Relaxed structures: amorphous Si78B16Na6 oxide

A learned potential made each cell by melting and quenching, and DFT then relaxed it at 0 K.

A cell of the glass, with its volume free (B6Na2O66Si28), relaxed in r2SCAN+rVV10:
102
Lattice="11.306 0 0 0 11.306 0 0 0 11.306" pbc="T T T"
O 0.725 4.797 0.016
O 3.078 9.273 0.032
Si 1.633 10.03 0.028
O 6.052 1.844 0.131
B 7.019 2.838 0.165
O 0.428 9.063 0.453
O 3.525 1.768 0.668
Si 1.921 1.573 0.849
B 4.231 5.232 0.76
Si 5.845 7.447 0.896
Si 8.774 6.194 0.986
O 7.389 7.079 0.977
O 1.648 11.301 1.005
O 10.001 7.231 1.148
O 5.011 10.909 1.114
Si 4.982 1.242 1.157
O 7.767 2.986 1.269
O 3.02 4.865 1.264
Si 1.468 5.329 1.357
O 4.872 6.25 1.425
O 1.347 6.935 1.515
Si 0.055 7.95 1.547
B 5.756 10.02 1.821
O 5.414 8.68 1.88
O 1.335 2.199 2.208
O 8.833 5.143 2.189
O 6.861 10.423 2.488
O 5.205 1.723 2.686
Si 7.963 3.805 2.684
O 0.876 4.698 2.705
Na 3.43 7.71 2.824
O 11.256 8.634 2.997
Si 1.227 3.288 3.396
O 6.657 4.179 3.434
O 8.999 2.804 3.502
Na 4.688 4.688 4
Si 7.308 10.48 4.035
O 8.9 10.612 4.021
O 4.035 11.18 4.048
O 2.701 3.25 4.118
Si 5.122 1.102 4.168
O 2.125 9.417 4.222
O 3.053 6.146 4.3
O 0.116 3.006 4.484
Si 0.619 8.795 4.456
O 6.534 0.482 4.666
Si 9.89 2.634 4.82
O 6.935 9.143 4.879
Si 3.37 10.066 5.027
B 3.105 2.449 5.144
O 0.764 7.34 5.133
O 4.469 2.161 5.223
O 4.433 8.863 5.211
O 11.096 9.916 5.286
O 10.022 1.133 5.425
Si 9.779 10.859 5.357
Si 2.119 6.43 5.514
O 2.211 1.916 6.012
O 9.334 3.6 5.98
Si 5.829 8.86 6.033
O 1.649 5.097 6.401
O 3.006 10.746 6.442
O 8.133 5.923 6.62
O 8.885 10.397 6.623
O 2.809 7.378 6.671
O 6.119 7.519 6.886
Si 9.215 4.786 7.035
Si 2.346 0.757 7.14
O 5.781 10.1 7.059
O 10.585 5.605 7.224
O 0.866 0.297 7.623
Si 7.427 6.936 7.668
Si 0.743 5.225 7.752
O 1.069 8.941 7.882
Si 2.141 7.744 8.077
O 8.388 8.206 8.062
Si 8.765 9.791 8.116
O 3.275 1.351 8.33
O 5.653 1.056 8.373
O 8.822 4.176 8.484
Si 0.48 10.297 8.525
Si 5.998 10.795 8.497
B 4.546 1.814 8.628
O 0.59 3.928 8.745
O 1.345 6.447 8.652
O 10.204 10.103 8.807
O 7.555 10.548 8.908
O 7.08 6.041 8.997
O 3.352 8.146 9.045
O 4.774 3.027 9.209
O 4.951 10.185 9.577
Si 7.971 4.826 9.691
O 2.816 4.142 9.881
O 1.314 10.578 9.868
B 4.126 3.886 10.029
Si 1.291 3.752 10.196
Si 4.179 8.905 10.182
O 7.182 3.593 10.345
O 5.326 7.902 10.741
O 8.897 5.519 10.826
O 1.218 2.264 10.854
O 4.81 4.613 11

A cell of the glass, with its volume free (B6Na2O66Si28), relaxed in r2SCAN+rVV10:
102
Lattice="11.2979 0 0 0 11.2979 0 0 0 11.2979" pbc="T T T"
O 2.422 2.886 0.166
Si 4.057 3.017 0.181
Si 1.179 9.119 0.187
O 8.499 4.224 0.343
Si 9.279 1.077 0.468
O 0.703 7.604 0.531
O 4.447 4.515 0.733
Si 4.539 6.124 0.666
B 5.042 0.58 0.834
Si 1.62 6.336 0.961
O 4.779 1.941 1.128
Na 4.249 9.376 1.088
O 7.872 1.484 1.161
O 3.153 6.837 1.202
O 1.797 9.773 1.536
O 10.51 1.311 1.556
O 5.682 6.865 1.55
O 5.88 11.235 1.813
Si 8.444 4.345 1.961
O 1.048 5.719 2.338
O 8.928 5.856 2.299
O 10.869 9.941 2.343
Si 7.194 0.668 2.406
O 0.702 3.362 2.466
B 0.887 10.258 2.456
O 6.977 4.137 2.61
O 9.386 3.282 2.736
Si 10.729 2.373 2.789
O 8.871 8.425 2.778
O 8.412 10.989 2.836
B 0.568 4.621 2.992
Si 5.622 7.235 3.141
Si 9.484 9.854 3.206
O 5.231 8.806 3.288
Si 8.582 6.98 3.402
O 1.384 11.046 3.419
O 6.774 1.696 3.584
O 4.478 6.3 3.772
O 7.029 6.913 3.846
Si 6.454 3.239 3.869
O 4.875 3.642 4.041
O 11.153 4.718 4.155
O 3.998 10.945 4.202
O 10.964 1.77 4.28
Si 5.181 9.865 4.569
Si 2.436 10.955 4.631
Si 4.353 5.015 4.741
O 9.455 6.718 4.731
O 9.88 9.903 4.749
O 6.633 10.447 4.89
O 2.771 4.929 5.093
O 7.176 3.647 5.287
Si 10.612 5.748 5.272
O 2.159 9.542 5.397
O 1.968 0.921 5.509
O 0.625 6.626 5.627
Si 0.43 1.452 5.697
O 4.686 8.978 5.841
O 5.297 5.283 6.042
Si 2.002 5.94 6.126
Si 9.698 10.499 6.243
B 6.87 11.01 6.225
O 2.98 7.171 6.382
Si 3.193 8.755 6.365
O 10.83 0.353 6.463
O 8.249 11.098 6.51
Si 6.534 4.372 6.599
O 10.076 4.946 6.571
O 0.675 2.72 6.675
O 5.902 0.043 7.015
O 10.048 9.256 7.219
O 1.642 5.045 7.407
O 7.63 5.258 7.393
O 3.223 2.922 7.656
O 5.87 3.319 7.652
Si 1.677 3.455 7.7
Si 9.181 5.36 7.864
O 2.937 9.296 7.885
O 9.594 6.864 8.288
Si 4.501 3.513 8.485
Si 10.289 8.307 8.48
O 4.251 5.089 8.7
O 0.606 8.149 8.705
Na 4.876 11.293 8.921
O 2.914 6.956 9.025
Si 2.184 8.374 8.989
O 9.433 4.368 9.125
O 1.162 3.31 9.22
B 3.985 6.219 9.381
O 9.568 8.997 9.773
O 4.594 2.815 9.942
O 4.78 6.6 10.44
O 2.405 9.086 10.43
O 9.415 2.036 10.458
Si 9.572 3.647 10.56
B 10.002 9.966 10.621
Si 1.267 3.782 10.755
O 0.045 10.071 10.89
O 1.734 5.323 11
O 4.558 11.205 11.126
O 9.16 10.857 11.206
O 11.03 3.829 11.262

A cell of the glass, with its volume free (B5Na3O65Si28), relaxed in r2SCAN+rVV10:
101
Lattice="11.4841 0 0 0 11.4841 0 0 0 11.4841" pbc="T T T"
O 4.024 5.362 0.1
Si 5.367 4.428 0.174
O 5.608 8.503 0.172
Si 1.589 2.166 0.656
O 11.388 7.929 0.78
O 4.887 3.062 0.903
O 4.027 10.095 0.933
O 2.673 1.002 1.009
O 6.63 4.91 1.026
O 8.906 5.573 1.036
B 4.631 8.856 1.068
Si 0.794 6.616 1.21
O 9.589 3.352 1.577
Si 3.817 0.039 1.716
O 5.288 0.733 1.748
Si 8.076 4.232 1.71
O 7.313 2.63 1.798
O 0.022 5.32 1.761
O 0.711 2.725 1.902
Si 5.756 2.261 2.039
O 4.287 7.966 2.062
Si 11.015 3.829 2.159
O 1.787 7.164 2.344
Na 8.993 1.647 3.045
Si 3.096 7.655 3.137
O 3.248 11.255 3.189
O 7.997 4.66 3.299
Na 0.947 10.648 3.476
O 5.428 2.571 3.61
O 10.757 3.836 3.766
O 10.489 0.31 3.853
O 2.748 9.003 3.942
O 3.468 6.514 4.223
O 1.642 4.57 4.404
O 5.306 10.688 4.53
B 8.367 4.446 4.564
Si 3.638 10.268 4.552
Si 0.138 4.463 4.964
Si 5.012 2.9 5.135
O 8.467 3.139 5.106
O 4.098 4.195 5.105
Si 2.933 5.261 5.086
Si 10.339 11.309 5.328
O 8.567 5.543 5.394
O 11.138 5.948 5.373
O 11.295 9.959 5.521
O 2.613 11.113 5.544
B 5.47 10.023 5.731
O 4.28 1.646 5.838
O 8.886 10.73 5.837
O 4.351 9.281 5.955
O 6.198 3.298 6.159
Si 9.779 6.262 6.194
O 11.31 3.575 6.272
O 9.773 7.879 6.321
Si 2.982 0.923 6.423
O 1.744 1.941 6.392
O 10.757 0.942 6.473
Si 7.67 2.731 6.485
O 2.44 5.564 6.616
Si 10.955 8.922 6.713
O 6.446 10.176 6.687
O 7.523 1.164 6.808
Si 0.233 2.165 6.909
Si 7.782 11.063 6.959
O 0.839 8.177 7.173
O 9.763 5.659 7.706
O 8.348 3.404 7.786
O 4.653 5.569 7.899
O 3.219 0.441 7.968
O 10.555 9.789 8.011
O 7.18 5.737 8.147
Si 3.064 5.756 8.083
Na 4.749 8.76 8.124
Si 8.538 4.879 8.418
O 0.203 2.295 8.528
Si 1.661 8.396 8.549
O 2.626 9.717 8.547
O 8.196 10.637 8.493
O 2.809 7.269 8.595
B 2.362 11.06 8.596
Si 5.82 5.658 8.998
Si 9.664 10.445 9.177
O 1.246 11.448 9.246
O 2.567 4.809 9.293
O 10.186 0.426 9.595
Si 0.16 1.108 9.626
O 5.551 7.102 9.757
O 0.689 8.374 9.822
O 8.654 4.829 10.027
O 5.79 4.421 10.058
O 10.019 6.889 10.397
O 9.865 9.492 10.494
Si 10.854 8.212 10.743
Si 2.594 4.926 10.924
B 6.242 7.593 10.866
Si 8.746 6.118 11.041
O 7.535 7.219 11.008
O 0.489 1.581 11.111
O 2.258 3.448 11.44
O 1.571 6.09 11.367

A cell of the glass, with its volume free (B6Na2O66Si28), relaxed in r2SCAN+rVV10:
102
Lattice="11.628 0 0 0 11.628 0 0 0 11.628" pbc="T T T"
O 8.231 3.493 0.164
O 2.094 10.367 0.23
O 1.219 1.235 0.335
O 8.696 10.629 0.426
O 8.684 6.103 0.493
O 10.038 8.434 0.49
O 11.23 10.846 0.607
B 4.965 9.726 0.718
O 3.263 3.023 0.922
B 4.534 2.554 0.989
O 5.62 3.381 1.01
O 4.685 1.185 1.053
O 1.715 5.452 1.072
Si 10.001 9.945 1.094
O 5.971 10.595 1.125
Si 7.198 3.046 1.315
Si 9.644 7.087 1.325
O 7.264 1.419 1.517
O 1.582 8.091 1.488
O 3.996 9.391 1.633
Si 2.36 9.498 1.571
Si 5.966 0.462 1.73
O 11.053 6.404 1.672
Si 1.004 6.629 1.95
O 7.595 3.909 2.615
O 8.923 7.507 2.721
O 9.999 9.86 2.707
O 1.969 10.335 2.912
O 5.709 0.4 3.34
O 1.232 6.399 3.496
O 6.112 7.81 3.58
Si 9.54 8.635 3.727
Na 5.002 9.662 3.746
Si 7.385 4.054 4.202
Si 1.721 10.058 4.498
O 10.771 8.049 4.555
Si 6.306 1.074 4.697
O 6.625 2.658 4.655
O 6.333 5.219 4.662
Si 5.773 6.85 4.739
O 8.466 9.317 4.745
Si 0.499 7.04 4.83
O 1.438 8.536 4.78
O 8.852 4.081 4.895
O 4.127 6.687 4.926
O 7.538 0.165 5.122
O 11.05 5.715 5.139
O 0.696 11.126 5.148
O 3.14 10.338 5.317
O 10.016 11.323 5.387
Si 8.577 10.666 5.617
Si 9.671 5.234 5.733
O 5.126 0.953 5.785
O 8.5 6.369 5.83
B 11.24 11.294 5.959
O 1.56 6.565 6.06
Si 3.133 6.893 6.188
Na 5.096 4.021 6.341
O 6.282 7.381 6.274
Si 3.183 9.868 6.897
O 3.501 8.297 6.957
Si 7.45 6.584 7.052
O 3.68 5.688 7.171
O 8.284 10.333 7.176
O 9.821 4.794 7.31
O 11.312 11.472 7.322
Si 5.056 0.617 7.362
O 4.254 10.876 7.581
O 6.55 5.387 7.849
O 1.832 10.115 7.756
O 6.527 0.477 8.013
O 1.841 1.138 7.974
O 4.349 1.937 7.991
O 2.433 3.687 8.293
O 8.521 6.946 8.275
Si 0.999 11.407 8.26
Si 7.343 10.754 8.409
Si 2.871 2.178 8.629
Si 3.054 5.159 8.554
Si 9.73 5.839 8.554
O 11.179 6.566 8.714
O 6.253 9.595 8.709
O 1.905 6.148 9.071
Si 5.87 5.676 9.334
O 4.394 4.997 9.482
B 0.598 6.192 9.508
O 5.717 7.259 9.569
O 8.162 10.985 9.791
O 0.654 11.319 9.835
O 9.374 4.955 9.86
Si 6.097 8.726 10.06
O 2.977 1.953 10.214
O 6.817 5.129 10.494
O 0.356 5.871 10.804
O 7.491 8.945 10.876
B 8.119 10.178 10.91
O 1.233 3.732 11.112
Si 8.313 4.945 11.068
O 4.931 9.223 11.085
Si 0.885 11.362 11.44
Si 2.152 2.469 11.516
B 1.125 5.018 11.561

A cell of the glass, with its volume free (B6Na2O66Si28), relaxed in r2SCAN+rVV10:
102
Lattice="11.4971 0 0 0 11.4971 0 0 0 11.4971" pbc="T T T"
O 1.389 9.495 0.216
O 10.078 3.79 0.289
O 3.136 1.727 0.506
O 8.944 10.563 0.626
Na 4.843 5.192 0.734
O 5.587 10.192 0.78
Si 9.868 2.301 0.955
O 11.36 1.765 1.493
B 3.302 1.232 1.774
O 8.751 2.32 2.029
O 10.676 9.248 2.081
Si 9.224 9.983 2.084
O 4.549 0.748 2.162
Si 5.009 10.683 2.203
O 8.119 8.875 2.49
O 3.667 9.849 2.509
O 2.259 1.235 2.624
O 5.554 4.985 2.774
Si 0.688 1.596 2.855
Na 7.248 3.255 3.271
O 6.081 10.299 3.348
O 9.174 11.122 3.252
O 6.124 7.554 3.378
Si 11.422 8.793 3.445
O 1.442 9.264 3.458
O 11.342 7.188 3.604
Si 6.945 8.923 3.588
O 0.688 2.985 3.689
O 0.111 0.434 3.824
Si 5.928 5.998 3.908
Si 2.892 9.691 3.915
Si 10.306 11.158 4.416
O 7.323 5.45 4.648
B 11.465 3.456 4.736
O 11.027 4.739 4.666
O 10.702 9.597 4.665
O 3.541 8.505 4.765
O 2.991 11.08 4.779
Si 11.01 6.312 4.914
O 6.851 1.954 5.134
O 7.458 9.009 5.126
O 4.864 6.236 5.152
O 9.53 6.709 5.4
B 6.027 1.185 5.603
O 3.313 2.222 5.659
O 9.846 0.387 5.775
O 11.184 2.686 5.835
Si 4.24 7.554 5.849
Si 3.456 0.599 5.92
Si 8.238 5.888 5.912
O 5.1 0.408 6.101
O 2.245 4.687 6.085
O 0.598 6.715 6.05
O 5.333 8.461 6.641
Si 6.954 8.477 6.569
Si 10.484 1.523 6.723
Si 2.952 3.397 6.741
O 8.734 4.631 6.794
Si 1.843 6.089 6.837
O 7.395 6.933 6.819
O 3.115 7.072 6.906
O 2.676 0.289 7.298
O 10.758 9.243 7.478
O 9.298 2.181 7.598
O 4.223 3.938 7.636
O 0.093 0.901 7.746
O 7.616 9.402 7.701
O 1.935 2.749 7.824
B 10.322 8.171 7.843
Si 8.942 3.667 8.077
Si 1.613 1.187 8.165
O 9.802 7.056 8.319
O 1.406 5.826 8.364
O 7.499 3.644 8.853
O 10.068 4.216 9.107
Si 4.322 3.924 9.258
Si 7.714 9.652 9.291
B 6.946 4.76 9.387
O 7.605 5.943 9.527
O 1.414 9.417 9.473
O 8.6 10.955 9.598
O 1.957 1.015 9.738
Si 8.9 6.894 9.7
O 4.271 2.398 9.752
O 5.639 4.702 9.822
O 6.191 9.772 9.787
Si 1.811 5.634 9.905
O 3.17 4.758 10.038
O 8.398 8.376 10.054
O 4.227 11.407 10.39
Si 3.384 1.262 10.484
O 11.067 10.677 10.52
Si 10.529 4.718 10.596
O 0.641 4.845 10.647
O 2.092 7.038 10.65
Si 2.31 8.632 10.631
B 0.689 9.957 10.568
O 3.905 8.847 10.702
O 9.881 6.22 10.782
Si 4.988 10.056 10.787
Si 9.603 11.297 10.835
O 9.668 1.373 11.085
